Relaxed structures from a DFT study of B on Ga's site at the extrinsic stacking fault on (0001) in GaN (P63mc)

They can include metastable forms and reference structures, such as a clean host or a free molecule. Learned potentials proposed many of the starting structures, and made any amorphous part.

A guest at one site (BGa131N132), relaxed in r2SCAN:
264
Lattice="9.551 -5.5143 0 0 11.0286 0 0 0 28.5262" pbc="T T T"
Ga 4.776 -2.757 -0.003
Ga 7.959 -2.757 -0.003
Ga 6.368 0 -0.003
Ga 4.776 2.757 -0.002
Ga 7.959 2.757 -0.003
Ga 0 5.514 -0.003
Ga 3.184 5.514 -0.003
Ga 6.367 5.514 -0.003
Ga 1.592 8.271 -0.002
N 0 0 1.95
N 3.184 0 1.95
N 1.592 2.757 1.95
N 4.775 -2.758 1.951
N 7.959 -2.757 1.952
N 6.368 0 1.951
N 4.777 2.758 1.952
N 7.96 2.757 1.951
N 0 5.514 1.951
N 3.184 5.514 1.951
N 6.368 5.515 1.951
N 1.592 8.27 1.952
Ga 6.367 -3.676 2.597
Ga 1.592 -0.919 2.593
Ga 4.776 -0.919 2.594
Ga 7.959 -0.919 2.597
Ga 0 1.838 2.593
Ga 3.184 1.838 2.593
Ga 6.368 1.838 2.597
Ga 1.592 4.595 2.594
Ga 4.776 4.596 2.597
Ga 7.96 4.595 2.594
Ga 0 7.352 2.597
Ga 3.184 7.352 2.597
N 1.592 -0.919 4.546
N 4.775 -0.919 4.547
N 0 1.838 4.546
N 3.184 1.838 4.546
N 1.592 4.594 4.547
N 7.96 4.596 4.547
N 6.366 -3.676 4.551
N 7.959 -0.918 4.551
N 6.369 1.838 4.551
N 4.777 4.596 4.551
N 0 7.351 4.551
N 3.185 7.351 4.551
Ga 4.775 -2.754 5.195
Ga 7.96 -2.757 5.192
Ga 0.001 0 5.19
Ga 3.183 0 5.19
Ga 6.365 -0.001 5.195
Ga 1.592 2.756 5.19
Ga 4.776 2.757 5.192
Ga 7.961 2.76 5.195
Ga 0.002 5.512 5.195
Ga 3.182 5.512 5.195
Ga 6.371 5.514 5.195
Ga 1.592 8.272 5.192
N 7.96 -2.757 7.145
N 0.004 0.002 7.142
N 3.18 0.002 7.142
N 1.592 2.752 7.142
N 4.776 2.757 7.145
N 1.592 8.271 7.145
N 4.772 -2.75 7.151
N 6.36 0 7.151
N 7.963 2.764 7.151
N 0.004 5.507 7.151
N 3.18 5.507 7.151
N 6.376 5.514 7.151
Ga 6.365 -3.672 7.786
Ga 1.592 -0.918 7.789
Ga 4.761 -0.911 7.805
Ga 7.955 -0.919 7.786
Ga 0.001 1.837 7.789
Ga 3.183 1.837 7.789
Ga 6.371 1.842 7.786
Ga 1.592 4.578 7.805
Ga 4.781 4.596 7.786
Ga 7.974 4.604 7.805
Ga 0.002 7.348 7.786
Ga 3.182 7.348 7.786
N 6.358 -3.666 9.737
N 9.547 -3.674 9.738
N 7.946 -0.915 9.737
N 3.188 1.84 9.738
N 6.378 1.848 9.737
N 4.79 4.599 9.737
N 0.004 7.339 9.737
N 3.18 7.339 9.737
N 1.592 10.105 9.738
N 4.739 -0.898 9.771
N 1.592 4.553 9.771
N 7.996 4.616 9.771
Ga 7.953 -2.753 10.37
Ga 0.048 0.027 10.43
Ga 3.137 0.027 10.43
Ga 6.354 0.01 10.377
Ga 9.55 -0.016 10.377
Ga 1.592 2.703 10.43
Ga 4.783 2.761 10.37
Ga 7.975 2.764 10.377
Ga 3.186 5.498 10.377
Ga 6.381 5.524 10.377
Ga 1.592 8.263 10.37
Ga 4.761 8.278 10.377
N 7.954 -2.754 12.319
N 4.741 -2.729 12.329
N 6.326 0.016 12.329
N 4.782 2.761 12.319
N 7.994 2.785 12.329
N 0.007 5.47 12.329
N 3.177 5.47 12.329
N 6.409 5.53 12.329
N 1.592 8.264 12.319
N 0.229 0.132 12.414
N 2.956 0.132 12.414
N 1.592 2.494 12.414
Ga 8.033 -4.585 12.965
Ga 3.138 -1.779 12.965
Ga 6.358 -1.832 12.96
B 1.592 0.919 12.965
Ga 4.702 0.929 12.965
Ga 7.96 0.919 12.959
Ga 0.028 3.607 12.965
Ga 3.156 3.607 12.965
Ga 6.378 3.682 12.96
Ga 1.592 6.422 12.96
Ga 4.776 6.433 12.959
Ga 0.046 9.249 12.965
N 1.592 0.919 14.631
N 3.186 -1.832 14.908
N 6.371 -1.84 14.91
N 4.771 0.914 14.908
N 7.96 0.919 14.907
N 0.007 3.674 14.908
N 3.178 3.674 14.908
N 6.365 3.674 14.91
N 9.55 3.683 14.908
N 1.592 6.437 14.91
N 4.776 6.433 14.907
N 7.964 6.429 14.908
Ga 6.373 -3.68 15.544
Ga 1.592 -0.881 15.478
Ga 4.779 -0.921 15.55
Ga 7.966 -0.922 15.544
Ga 0.033 1.819 15.478
Ga 3.151 1.819 15.478
Ga 6.362 1.834 15.544
Ga 1.592 4.599 15.549
Ga 4.77 4.592 15.544
Ga 7.956 4.593 15.55
Ga 0 7.359 15.544
Ga 3.184 7.359 15.544
N 1.592 -0.898 17.448
N 0.019 1.827 17.448
N 3.166 1.827 17.448
N 4.779 -0.921 17.499
N 7.965 -0.92 17.496
N 6.364 1.834 17.496
N 9.55 1.843 17.496
N 1.592 4.599 17.499
N 4.771 4.594 17.496
N 7.956 4.593 17.499
N 6.371 7.348 17.496
N 3.185 7.357 17.496
Ga 4.78 -2.758 18.141
Ga 7.974 -2.766 18.119
Ga 0.002 0.001 18.124
Ga 3.182 0.001 18.124
Ga 6.371 -0.004 18.141
Ga 4.761 2.749 18.119
Ga 1.592 2.755 18.124
Ga 7.955 2.756 18.141
Ga 0.002 5.519 18.141
Ga 3.182 5.519 18.141
Ga 6.365 5.511 18.141
Ga 1.592 8.288 18.119
N 4.778 -2.758 20.092
N 7.966 -2.761 20.078
N 0.001 0.001 20.08
N 3.183 0.001 20.08
N 6.369 -0.002 20.092
N 1.592 2.756 20.08
N 4.769 2.753 20.078
N 7.957 2.757 20.092
N 0.001 5.516 20.092
N 3.183 5.516 20.092
N 6.366 5.512 20.092
N 1.592 8.279 20.078
Ga 6.371 -3.676 20.729
Ga 1.592 -0.916 20.729
Ga 4.774 -0.918 20.73
Ga 7.961 -0.922 20.729
Ga 0.003 1.837 20.729
Ga 3.181 1.837 20.729
Ga 6.364 1.838 20.729
Ga 1.592 4.594 20.73
Ga 4.774 4.592 20.729
Ga 7.961 4.596 20.73
Ga 0.002 7.356 20.729
Ga 3.182 7.356 20.729
N 6.369 -3.676 22.683
N 1.592 -0.918 22.683
N 4.775 -0.918 22.684
N 7.96 -0.921 22.683
N 0.001 1.838 22.683
N 3.183 1.838 22.683
N 6.366 1.838 22.683
N 1.592 4.594 22.684
N 4.776 4.594 22.683
N 7.961 4.596 22.684
N 0.001 7.353 22.683
N 3.183 7.353 22.683
Ga 4.776 -2.757 23.326
Ga 7.96 -2.758 23.328
Ga 0.001 0 23.328
Ga 3.184 0 23.328
Ga 6.368 0 23.326
Ga 1.592 2.757 23.328
Ga 4.775 2.757 23.328
Ga 7.959 2.757 23.326
Ga 0 5.514 23.326
Ga 3.184 5.514 23.326
Ga 6.368 5.514 23.326
Ga 1.592 8.272 23.328
N 4.776 -2.757 25.281
N 7.96 -2.758 25.282
N 0 0 25.282
N 3.184 0 25.282
N 6.368 0 25.281
N 1.592 2.757 25.282
N 4.775 2.757 25.282
N 7.959 2.757 25.281
N 0 5.514 25.281
N 3.184 5.514 25.281
N 6.367 5.514 25.281
N 1.592 8.272 25.282
Ga 6.368 -3.677 25.925
Ga 1.592 -0.919 25.926
Ga 4.776 -0.919 25.925
Ga 7.96 -0.919 25.925
Ga 0 1.838 25.926
Ga 3.184 1.838 25.926
Ga 6.368 1.838 25.925
Ga 1.592 4.596 25.925
Ga 4.776 4.595 25.925
Ga 7.959 4.595 25.925
Ga 0 7.352 25.925
Ga 3.184 7.352 25.925
N 6.368 -3.676 27.879
N 1.592 -0.92 27.88
N 4.776 -0.919 27.879
N 7.959 -0.919 27.879
N 0 1.838 27.88
N 3.184 1.838 27.88
N 6.368 1.838 27.879
N 1.592 4.596 27.879
N 4.776 4.595 27.879
N 7.959 4.595 27.879
N 0 7.352 27.879
N 3.184 7.352 27.879
Ga 0 0 28.523
Ga 3.184 0 28.523
Ga 1.592 2.757 28.523

A guest at one site (BGa131N132), relaxed in r2SCAN:
264
Lattice="9.551 -5.5143 0 0 11.0286 0 0 0 28.5262" pbc="T T T"
N 4.776 -2.758 1.945
N 7.96 -2.758 1.945
N 0.001 -0.001 1.946
N 3.184 -0.001 1.946
N 6.368 -0.001 1.946
N 1.592 2.757 1.946
N 4.776 2.757 1.946
N 7.96 2.757 1.945
N 0 5.514 1.945
N 3.184 5.514 1.946
N 6.368 5.514 1.945
N 1.592 8.271 1.945
Ga 6.368 -3.677 2.59
Ga 1.592 -0.92 2.589
Ga 4.776 -0.92 2.589
Ga 7.96 -0.92 2.589
Ga 0 1.838 2.589
Ga 3.184 1.838 2.59
Ga 6.368 1.838 2.589
Ga 1.592 4.595 2.589
Ga 4.776 4.595 2.589
Ga 7.96 4.595 2.589
Ga 0.001 7.352 2.59
Ga 3.184 7.352 2.589
N 6.368 -3.677 4.545
N 1.593 -0.92 4.543
N 4.776 -0.92 4.543
N 7.959 -0.919 4.543
N 0 1.838 4.543
N 3.184 1.838 4.544
N 6.368 1.838 4.543
N 1.592 4.595 4.543
N 4.777 4.595 4.543
N 7.96 4.595 4.543
N 0.001 7.352 4.545
N 3.184 7.351 4.543
Ga 4.775 -2.758 5.188
Ga 7.96 -2.757 5.188
Ga 0.001 0 5.187
Ga 3.184 -0.001 5.188
Ga 6.367 0 5.187
Ga 1.592 2.757 5.188
Ga 4.776 2.757 5.188
Ga 7.96 2.758 5.188
Ga 0 5.513 5.188
Ga 3.184 5.513 5.187
Ga 6.369 5.513 5.188
Ga 1.593 8.271 5.188
N 7.96 -2.755 7.142
N 0.003 0.001 7.14
N 3.184 -0.001 7.141
N 6.366 0.001 7.14
N 9.55 -0.002 7.142
N 1.592 2.757 7.141
N 4.776 2.757 7.141
N 7.96 2.759 7.142
N 3.184 5.511 7.14
N 6.37 5.512 7.142
N 1.595 8.27 7.142
N 4.774 8.27 7.142
Ga 6.368 -3.677 7.781
Ga 1.593 -0.92 7.786
Ga 4.776 -0.92 7.786
Ga 7.955 -0.917 7.788
Ga 0.001 1.838 7.786
Ga 3.184 1.838 7.785
Ga 6.368 1.838 7.786
Ga 1.592 4.594 7.786
Ga 4.777 4.594 7.786
Ga 7.965 4.598 7.788
Ga 3.184 7.346 7.788
Ga 0.001 7.352 7.781
N 6.368 -3.677 9.732
N 1.595 -0.922 9.74
N 4.774 -0.922 9.74
N 7.947 -0.912 9.744
N 0 1.841 9.74
N 3.184 1.838 9.739
N 6.369 1.841 9.74
N 1.59 4.594 9.74
N 4.779 4.594 9.74
N 7.973 4.602 9.744
N 3.184 7.337 9.744
N 0.001 7.352 9.732
Ga 7.955 -2.754 10.375
Ga 0.016 0.008 10.397
Ga 3.184 0 10.382
Ga 6.353 0.008 10.397
Ga 9.546 0.002 10.375
Ga 1.593 2.757 10.382
Ga 4.776 2.757 10.382
Ga 7.965 2.761 10.375
Ga 3.184 5.497 10.396
Ga 6.374 5.516 10.375
Ga 1.594 8.265 10.375
Ga 4.775 8.265 10.375
N 7.949 -2.748 12.328
N 3.184 -0.005 12.333
N 9.538 0.004 12.328
N 1.589 2.759 12.333
N 4.78 2.759 12.334
N 7.971 2.766 12.328
N 6.382 5.518 12.328
N 1.596 8.257 12.328
N 4.773 8.257 12.328
N 0.037 0.021 12.365
N 6.332 0.021 12.365
N 3.184 5.472 12.365
Ga 7.973 -4.586 12.973
Ga 6.353 -1.832 12.973
Ga 9.544 -1.834 12.965
Ga 1.64 0.946 13.027
Ga 4.729 0.946 13.027
Ga 7.946 0.928 12.973
Ga 3.184 3.621 13.027
Ga 6.376 3.68 12.965
Ga 1.591 6.416 12.973
Ga 4.778 6.416 12.973
Ga 0.016 9.197 12.973
Ga 3.184 9.181 12.965
N 8.001 -4.579 14.924
N 6.333 -1.811 14.924
N 9.545 -1.835 14.914
N 7.918 0.935 14.924
N 6.375 3.68 14.914
N 1.599 6.389 14.924
N 4.77 6.389 14.924
N 0.036 9.218 14.924
N 3.184 9.183 14.914
N 1.821 1.05 15.011
N 4.548 1.05 15.011
N 3.184 3.412 15.011
Ga 6.368 -3.677 15.555
Ga 1.639 -0.861 15.56
Ga 4.73 -0.861 15.56
Ga 7.95 -0.914 15.554
Ga 0.075 1.849 15.56
B 3.184 1.838 15.563
Ga 6.294 1.849 15.56
Ga 1.62 4.525 15.56
Ga 4.749 4.525 15.56
Ga 7.97 4.601 15.554
Ga 3.184 7.34 15.554
Ga 0.001 7.352 15.555
N 3.184 1.838 17.228
N 6.368 -3.677 17.503
N 1.592 -0.914 17.503
N 4.777 -0.914 17.503
N 7.962 -0.921 17.503
N 0.005 1.834 17.503
N 6.364 1.834 17.503
N 1.598 4.593 17.503
N 4.771 4.593 17.503
N 7.958 4.594 17.503
N 0.001 7.352 17.503
N 3.184 7.354 17.503
Ga 4.775 -2.752 18.141
Ga 7.965 -2.759 18.141
Ga 3.184 0.038 18.078
Ga 6.371 -0.002 18.143
Ga 1.626 2.738 18.078
Ga 4.743 2.738 18.078
Ga 7.955 2.755 18.141
Ga 0.005 5.51 18.141
Ga 3.184 5.517 18.143
Ga 6.364 5.51 18.141
Ga 9.549 5.512 18.143
Ga 1.594 8.276 18.141
N 3.184 0.019 20.046
N 1.609 2.747 20.046
N 4.76 2.747 20.046
N 4.776 -2.755 20.091
N 7.962 -2.758 20.091
N 6.37 -0.002 20.091
N 7.957 2.756 20.091
N 0.003 5.512 20.091
N 3.184 5.516 20.091
N 6.366 5.512 20.091
N 9.55 5.513 20.091
N 1.593 8.274 20.091
Ga 6.368 -3.677 20.732
Ga 1.599 -0.912 20.716
Ga 4.769 -0.912 20.716
Ga 7.961 -0.92 20.733
Ga 0.011 1.84 20.716
Ga 3.184 1.838 20.728
Ga 6.358 1.84 20.716
Ga 1.596 4.585 20.716
Ga 4.773 4.585 20.716
Ga 7.959 4.594 20.733
Ga 0.001 7.352 20.732
Ga 3.184 7.353 20.733
N 6.368 -3.677 22.684
N 1.597 -0.917 22.673
N 4.772 -0.917 22.673
N 7.959 -0.919 22.684
N 0.005 1.84 22.673
N 3.184 1.838 22.678
N 6.364 1.84 22.673
N 1.593 4.59 22.673
N 4.776 4.59 22.673
N 7.961 4.595 22.684
N 0.001 7.352 22.684
N 3.184 7.351 22.684
Ga 4.776 -2.755 23.322
Ga 7.962 -2.759 23.322
Ga 0.004 0.001 23.318
Ga 3.184 0 23.325
Ga 6.365 0.001 23.318
Ga 1.593 2.756 23.325
Ga 4.776 2.756 23.325
Ga 7.957 2.756 23.322
Ga 0.003 5.512 23.322
Ga 3.184 5.51 23.318
Ga 6.366 5.512 23.322
Ga 1.593 8.273 23.322
N 4.776 -2.756 25.276
N 7.961 -2.759 25.276
N 0.001 0 25.274
N 3.184 0 25.277
N 6.367 0 25.274
N 1.593 2.756 25.277
N 4.776 2.756 25.277
N 7.959 2.756 25.276
N 0.002 5.513 25.276
N 3.184 5.513 25.274
N 6.367 5.513 25.276
N 1.592 8.272 25.276
Ga 6.368 -3.677 25.919
Ga 1.592 -0.919 25.921
Ga 4.776 -0.919 25.921
Ga 7.96 -0.92 25.918
Ga 0.001 1.837 25.921
Ga 3.184 1.838 25.922
Ga 6.368 1.837 25.921
Ga 1.593 4.595 25.921
Ga 4.776 4.595 25.921
Ga 7.96 4.595 25.918
Ga 0.001 7.352 25.919
Ga 3.184 7.352 25.918
N 6.368 -3.677 27.873
N 1.592 -0.919 27.874
N 4.776 -0.919 27.874
N 7.96 -0.919 27.873
N 0.001 1.837 27.874
N 3.184 1.838 27.875
N 6.368 1.837 27.874
N 1.593 4.595 27.874
N 4.776 4.595 27.874
N 7.96 4.595 27.873
N 0.001 7.352 27.873
N 3.184 7.352 27.873
Ga 4.776 -2.758 28.517
Ga 7.96 -2.758 28.517
Ga 0 -0.001 28.518
Ga 3.184 -0.001 28.518
Ga 6.368 -0.001 28.518
Ga 1.592 2.757 28.518
Ga 4.776 2.757 28.518
Ga 7.96 2.757 28.517
Ga 0 5.514 28.517
Ga 3.184 5.514 28.518
Ga 6.368 5.514 28.517
Ga 1.592 8.271 28.517

A guest at one site (BGa131N132), relaxed in r2SCAN:
264
Lattice="9.551 -5.5143 0 0 11.0286 0 0 0 28.5262" pbc="T T T"
Ga 4.775 -2.757 0.006
Ga 7.958 -2.757 0.001
Ga 0 0 0
Ga 3.184 0 0.001
Ga 6.367 0 0.005
Ga 1.593 2.757 0.001
Ga 4.775 2.757 0.006
Ga 7.959 2.756 0.001
Ga 0 5.514 0.006
Ga 3.183 5.514 0.005
Ga 6.366 5.515 0.001
Ga 1.592 8.27 0.001
N 4.775 -2.757 1.961
N 7.957 -2.757 1.955
N 0 0 1.952
N 3.185 0.001 1.955
N 6.367 0 1.96
N 1.593 2.757 1.955
N 4.775 2.757 1.961
N 7.959 2.755 1.955
N 0 5.514 1.961
N 3.183 5.514 1.96
N 6.366 5.516 1.955
N 1.591 8.27 1.955
Ga 6.369 -3.677 2.604
Ga 1.593 -0.92 2.593
Ga 4.774 -0.918 2.603
Ga 7.958 -0.921 2.603
Ga 0 1.84 2.593
Ga 3.182 1.837 2.604
Ga 6.369 1.838 2.603
Ga 1.592 4.593 2.603
Ga 4.777 4.597 2.603
Ga 7.957 4.594 2.593
Ga 0 7.354 2.604
Ga 3.181 7.353 2.603
N 1.593 -0.92 4.542
N 0 1.839 4.542
N 7.958 4.595 4.542
N 6.371 -3.678 4.561
N 4.772 -0.916 4.559
N 7.958 -0.924 4.559
N 3.18 1.836 4.561
N 6.371 1.84 4.559
N 1.592 4.591 4.559
N 4.779 4.598 4.559
N 0 7.357 4.561
N 3.179 7.354 4.559
Ga 4.776 -2.758 5.194
Ga 7.967 -2.764 5.206
Ga 0 0 5.171
Ga 3.174 -0.004 5.206
Ga 6.367 0 5.199
Ga 1.583 2.751 5.206
Ga 4.775 2.757 5.194
Ga 7.96 2.768 5.206
Ga 0 5.515 5.194
Ga 3.183 5.514 5.199
Ga 6.377 5.51 5.206
Ga 1.59 8.282 5.206
N 4.776 -2.757 7.145
N 0 0 7.102
N 4.775 2.757 7.145
N 0 5.515 7.145
N 7.977 -2.773 7.166
N 3.16 -0.008 7.166
N 6.367 0 7.154
N 1.573 2.741 7.166
N 7.964 2.781 7.166
N 3.183 5.514 7.154
N 6.39 5.507 7.166
N 1.587 8.295 7.166
Ga 6.367 -3.676 7.787
Ga 1.543 -0.891 7.833
Ga 4.764 -0.917 7.787
Ga 7.963 -0.929 7.787
Ga 0 1.782 7.833
Ga 3.184 1.838 7.787
Ga 6.374 1.847 7.787
Ga 1.588 4.585 7.787
Ga 4.786 4.597 7.787
Ga 8.007 4.623 7.833
Ga 0 7.352 7.787
Ga 3.176 7.361 7.787
N 6.36 -3.672 9.732
N 7.968 -0.962 9.736
N 4.733 -0.906 9.736
N 3.19 1.842 9.732
N 6.4 1.868 9.736
N 1.582 4.552 9.736
N 4.817 4.609 9.736
N 0 7.344 9.732
N 3.151 7.382 9.736
N 1.362 -0.786 9.814
N 0 1.573 9.814
N 8.189 4.728 9.815
Ga 4.767 -2.752 10.369
Ga 7.988 -2.825 10.368
B 0 0 10.369
Ga 3.11 0.009 10.368
Ga 6.367 0 10.361
Ga 1.563 2.689 10.368
Ga 4.784 2.762 10.369
Ga 8.003 2.816 10.368
Ga 0 5.504 10.369
Ga 3.183 5.514 10.361
Ga 6.44 5.523 10.368
Ga 1.547 8.331 10.368
N 0 0 12.032
N 4.779 -2.759 12.317
N 7.966 -2.759 12.311
N 3.178 -0.006 12.311
N 6.367 0 12.31
N 1.584 2.755 12.311
N 4.772 2.755 12.317
N 7.957 2.764 12.311
N 0 5.518 12.317
N 3.183 5.514 12.31
N 6.372 5.509 12.311
N 1.594 8.279 12.311
Ga 7.992 -4.614 12.882
Ga 6.374 -1.841 12.949
Ga 1.559 0.9 12.882
Ga 4.769 0.914 12.949
Ga 7.958 0.926 12.949
Ga 3.176 3.673 12.949
Ga 1.593 6.441 12.949
Ga 4.781 6.429 12.949
Ga 0 9.228 12.882
Ga 3.187 -1.84 12.955
Ga 0 3.68 12.956
Ga 6.363 3.674 12.955
N 7.978 -4.606 14.852
N 3.187 -1.84 14.906
N 6.373 -1.839 14.901
N 1.573 0.908 14.852
N 4.771 0.914 14.901
N 7.957 0.925 14.901
N 0 3.68 14.906
N 3.177 3.675 14.901
N 6.363 3.674 14.906
N 1.593 6.439 14.901
N 4.779 6.429 14.901
N 0 9.212 14.852
Ga 6.382 -3.685 15.522
Ga 1.589 -0.918 15.527
Ga 4.779 -0.923 15.546
Ga 7.96 -0.914 15.546
Ga 0 1.836 15.527
Ga 3.168 1.829 15.522
Ga 6.362 1.837 15.546
Ga 1.59 4.6 15.546
Ga 4.771 4.591 15.546
Ga 7.961 4.596 15.527
Ga 0 7.37 15.522
Ga 3.189 7.351 15.546
N 6.375 -3.681 17.482
N 1.59 -0.918 17.484
N 4.777 -0.921 17.499
N 7.959 -0.916 17.499
N 0 1.836 17.484
N 3.176 1.833 17.482
N 6.364 1.837 17.499
N 1.591 4.598 17.499
N 4.773 4.593 17.499
N 7.96 4.596 17.484
N 0 7.361 17.482
N 3.186 7.351 17.499
Ga 4.782 -2.761 18.137
Ga 7.961 -2.758 18.136
Ga 0 0 18.135
Ga 3.182 -0.002 18.136
Ga 6.367 0 18.144
Ga 1.589 2.757 18.136
Ga 4.769 2.753 18.137
Ga 7.958 2.759 18.136
Ga 0 5.522 18.137
Ga 3.183 5.514 18.144
Ga 6.368 5.512 18.136
Ga 1.592 8.274 18.136
N 4.778 -2.759 20.091
N 7.96 -2.758 20.09
N 0 0 20.089
N 3.183 -0.001 20.09
N 6.367 0 20.096
N 1.591 2.757 20.09
N 4.772 2.755 20.091
N 7.959 2.758 20.09
N 0 5.517 20.091
N 3.183 5.514 20.096
N 6.368 5.513 20.09
N 1.592 8.272 20.09
Ga 6.369 -3.677 20.736
Ga 1.591 -0.919 20.735
Ga 4.775 -0.92 20.735
Ga 7.96 -0.919 20.735
Ga 0 1.837 20.735
Ga 3.182 1.837 20.736
Ga 6.366 1.839 20.735
Ga 1.59 4.595 20.735
Ga 4.775 4.594 20.735
Ga 7.959 4.595 20.735
Ga 0 7.354 20.736
Ga 3.184 7.353 20.735
N 6.367 -3.677 22.689
N 1.591 -0.919 22.689
N 4.775 -0.92 22.689
N 7.959 -0.919 22.689
N 0 1.838 22.689
N 3.183 1.838 22.689
N 6.367 1.838 22.689
N 1.591 4.595 22.689
N 4.776 4.595 22.689
N 7.959 4.595 22.689
N 0 7.353 22.689
N 3.183 7.353 22.689
Ga 4.775 -2.757 23.333
Ga 7.959 -2.757 23.333
Ga 0 0 23.333
Ga 3.183 0 23.333
Ga 6.367 0 23.332
Ga 1.591 2.757 23.333
Ga 4.775 2.757 23.333
Ga 7.959 2.757 23.333
Ga 0 5.514 23.333
Ga 3.183 5.514 23.332
Ga 6.367 5.514 23.333
Ga 1.592 8.271 23.333
N 4.775 -2.757 25.287
N 7.959 -2.757 25.287
N 0 0 25.287
N 3.184 0 25.287
N 6.367 0 25.287
N 1.592 2.757 25.287
N 4.775 2.757 25.287
N 7.959 2.757 25.287
N 0 5.514 25.287
N 3.183 5.514 25.287
N 6.367 5.514 25.287
N 1.592 8.271 25.287
Ga 6.367 -3.676 25.931
Ga 1.592 -0.919 25.931
Ga 4.776 -0.92 25.931
Ga 7.959 -0.919 25.931
Ga 0 1.838 25.931
Ga 3.184 1.838 25.931
Ga 6.367 1.838 25.931
Ga 1.592 4.596 25.931
Ga 4.775 4.595 25.931
Ga 7.959 4.595 25.931
Ga 0 7.352 25.931
Ga 3.184 7.352 25.931
N 6.366 -3.676 27.885
N 1.592 -0.92 27.884
N 4.776 -0.92 27.886
N 7.959 -0.918 27.886
N 0 1.839 27.884
N 3.184 1.838 27.885
N 6.366 1.838 27.886
N 1.592 4.596 27.886
N 4.775 4.595 27.886
N 7.958 4.595 27.884
N 0 7.351 27.885
N 3.184 7.352 27.886
